Relaxed surfaces of SnPbZr2Ru4 (P4/mmm)

Miller indices refer to the conventional cell with roughly a = 4.6 Å, c = 6.5 Å. A slab's termination, or an adsorbate's site, needn't be the most stable one. Unless it was free, the lattice is the bulk crystal's, which may come from another functional.

A (100) slab (3 Pb, 12 Ru, 3 Sn and 6 Zr atoms), relaxed in r2SCAN with the first 8 atoms held:
24
Lattice="4.5762 0 0 0 6.478 0 0 0 26.4406" pbc="T T F"
Sn 0 0 12.076
Ru 2.288 1.59 12.076
Zr 0 3.239 12.076
Ru 2.288 4.888 12.076
Zr 2.288 0 14.364
Ru 0 1.59 14.364
Pb 2.288 3.239 14.364
Ru 0 4.888 14.364
Sn 0 0 7.343
Zr 0 3.239 7.531
Ru 2.288 1.526 7.637
Ru 2.288 4.952 7.637
Zr 2.288 0 9.775
Ru 0 1.605 9.765
Pb 2.288 3.239 9.791
Ru 0 4.873 9.765
Sn 0 0 16.629
Ru 2.288 1.582 16.688
Zr 0 3.239 16.672
Ru 2.288 4.896 16.688
Ru 0 1.659 18.755
Ru 0 4.819 18.755
Zr 2.288 0 18.885
Pb 2.288 3.239 19.256

A (112) slab (5 Pb, 20 Ru, 5 Sn and 10 Zr atoms), relaxed in r2SCAN:
40
Lattice="6.4718 0 0 0 9.1568 0 0 0 24.1979" pbc="T T F"
Pb 3.236 2.306 7.176
Sn 3.236 6.855 7.398
Zr 0 2.297 7.581
Zr 0 6.867 7.556
Ru 1.66 4.598 7.694
Ru 4.812 4.598 7.694
Ru 1.718 9.138 7.68
Ru 4.753 9.138 7.68
Pb 0 0.007 9.825
Zr 3.236 0.014 9.808
Ru 1.616 2.314 9.792
Ru 4.855 2.314 9.792
Sn 0 4.58 9.826
Zr 3.236 4.573 9.797
Ru 1.596 6.849 9.772
Ru 4.876 6.849 9.772
Ru 1.614 0.034 12.128
Ru 4.858 0.034 12.128
Zr 0 2.296 12.099
Sn 3.236 2.296 12.099
Ru 1.614 4.557 12.07
Ru 4.858 4.557 12.07
Zr 0 6.874 12.099
Pb 3.236 6.874 12.099
Sn 0 0.012 14.372
Zr 3.236 0.019 14.401
Ru 1.616 2.278 14.406
Ru 4.855 2.278 14.406
Pb 0 4.585 14.373
Zr 3.236 4.578 14.39
Ru 1.596 6.899 14.426
Ru 4.876 6.899 14.426
Ru 1.718 4.61 16.518
Ru 4.753 4.61 16.518
Ru 1.66 9.15 16.504
Ru 4.812 9.15 16.504
Zr 0 2.295 16.617
Zr 0 6.881 16.642
Sn 3.236 6.893 16.8
Pb 3.236 2.286 17.022

A (113) slab (12 Pb, 48 Ru, 12 Sn and 24 Zr atoms), relaxed in r2SCAN:
96
Lattice="6.4718 0 0 0 23.3411 0 0 0 25.7768" pbc="T T F"
Pb 0 22.581 7.419
Zr 3.236 22.729 7.69
Ru 1.613 1.398 8.191
Ru 4.859 1.398 8.191
Ru 1.572 13.202 8.167
Ru 4.9 13.202 8.167
Sn 3.236 15.299 8.222
Sn 0 3.639 8.306
Zr 0 15.259 8.409
Zr 3.236 3.679 8.487
Pb 0 8.153 8.891
Ru 1.516 5.804 9.039
Ru 4.956 5.804 9.039
Ru 1.721 17.438 8.978
Ru 4.751 17.438 8.978
Pb 3.236 19.748 9.018
Zr 3.236 8.085 9.34
Zr 0 19.697 9.286
Ru 1.637 22.001 9.749
Ru 4.835 22.001 9.749
Ru 1.574 10.235 9.852
Ru 4.898 10.235 9.852
Zr 3.236 12.515 10.063
Sn 0 12.49 10.178
Zr 0 0.921 10.254
Sn 3.236 0.93 10.311
Ru 1.636 3.155 10.65
Ru 4.836 3.155 10.65
Ru 1.608 14.785 10.588
Ru 4.864 14.785 10.588
Zr 0 5.414 11.142
Zr 3.236 17.048 11.067
Pb 0 17.065 11.08
Pb 3.236 5.411 11.165
Ru 1.616 7.675 11.519
Ru 4.856 7.675 11.519
Ru 1.61 19.372 11.495
Ru 4.862 19.372 11.495
Zr 0 9.835 11.972
Sn 3.236 9.889 11.982
Zr 3.236 21.53 11.995
Sn 0 21.565 12.018
Ru 1.624 12.11 12.369
Ru 4.848 12.11 12.369
Ru 1.618 0.438 12.452
Ru 4.854 0.438 12.452
Zr 0 14.349 12.816
Pb 3.236 14.355 12.84
Pb 0 2.72 12.937
Zr 3.236 2.725 12.96
Ru 1.618 16.636 13.325
Ru 4.853 16.636 13.325
Ru 1.612 4.964 13.408
Ru 4.86 4.964 13.408
Sn 0 7.186 13.795
Zr 3.236 7.239 13.804
Zr 0 18.886 13.781
Sn 3.236 18.85 13.759
Ru 1.62 9.399 14.257
Ru 4.851 9.399 14.257
Ru 1.626 21.044 14.282
Ru 4.845 21.044 14.282
Pb 0 11.663 14.612
Zr 3.236 11.66 14.634
Zr 0 0.026 14.709
Pb 3.236 0.009 14.697
Ru 1.6 13.92 15.127
Ru 4.871 13.92 15.127
Ru 1.628 2.289 15.189
Ru 4.844 2.289 15.189
Sn 0 16.144 15.465
Zr 3.236 16.154 15.523
Sn 3.236 4.585 15.599
Zr 0 4.56 15.714
Ru 1.662 6.84 15.925
Ru 4.81 6.84 15.925
Ru 1.599 18.415 16.027
Ru 4.873 18.415 16.027
Zr 0 8.989 16.437
Zr 3.236 20.718 16.49
Ru 1.72 11.27 16.738
Ru 4.752 11.27 16.738
Pb 0 20.668 16.759
Ru 1.515 22.977 16.799
Ru 4.957 22.977 16.799
Pb 3.236 8.922 16.886
Zr 0 13.395 17.29
Zr 3.236 1.815 17.368
Sn 3.236 13.435 17.471
Sn 0 1.776 17.555
Ru 1.664 3.872 17.609
Ru 4.807 3.872 17.609
Ru 1.623 15.676 17.586
Ru 4.848 15.676 17.586
Zr 0 17.687 18.087
Pb 3.236 17.834 18.358

A (111) slab (8 Pb, 32 Ru, 8 Sn and 16 Zr atoms), relaxed in r2SCAN:
64
Lattice="6.4718 0 0 0 14.4824 0 0 0 26.5792" pbc="T T F"
Zr 3.236 14.215 7.649
Sn 0 14.345 7.562
Ru 1.595 12.354 8.431
Ru 4.877 12.354 8.431
Ru 1.582 5.078 8.508
Ru 4.89 5.078 8.508
Pb 0 10.031 8.55
Pb 3.236 2.906 8.657
Zr 0 3.053 8.93
Zr 3.236 10.091 9.014
Ru 1.664 0.741 9.595
Ru 4.807 0.741 9.595
Ru 1.52 8.033 9.754
Ru 4.952 8.033 9.754
Zr 3.236 5.851 10.343
Zr 0 13.026 10.45
Sn 0 5.854 10.468
Sn 3.236 13.048 10.479
Ru 1.627 3.627 11.083
Ru 4.844 3.627 11.083
Ru 1.622 10.879 11.106
Ru 4.85 10.879 11.106
Pb 0 1.445 11.804
Zr 3.236 1.484 11.803
Zr 0 8.733 11.813
Pb 3.236 8.67 11.845
Ru 1.622 6.478 12.575
Ru 4.849 6.478 12.575
Ru 1.616 13.748 12.595
Ru 4.856 13.748 12.595
Zr 0 4.351 13.275
Sn 3.236 4.353 13.266
Sn 0 11.587 13.314
Zr 3.236 11.588 13.304
Ru 1.62 2.192 13.984
Ru 4.852 2.192 13.984
Ru 1.613 9.461 14.004
Ru 4.858 9.461 14.004
Pb 0 7.269 14.734
Pb 3.236 0.012 14.776
Zr 3.236 7.206 14.766
Zr 0 14.456 14.776
Ru 1.614 5.06 15.473
Ru 4.857 5.06 15.473
Ru 1.609 12.312 15.496
Ru 4.863 12.312 15.496
Sn 0 2.892 16.1
Zr 3.236 2.914 16.13
Sn 3.236 10.086 16.111
Zr 0 10.088 16.236
Ru 1.716 7.906 16.825
Ru 4.756 7.906 16.825
Ru 1.572 0.716 16.985
Ru 4.9 0.716 16.985
Zr 0 5.848 17.565
Zr 3.236 12.886 17.65
Pb 0 13.034 17.923
Pb 3.236 5.908 18.029
Ru 1.641 3.586 18.149
Ru 4.831 3.586 18.149
Ru 1.654 10.862 18.071
Ru 4.818 10.862 18.071
Zr 0 1.724 18.93
Sn 3.236 1.595 19.017
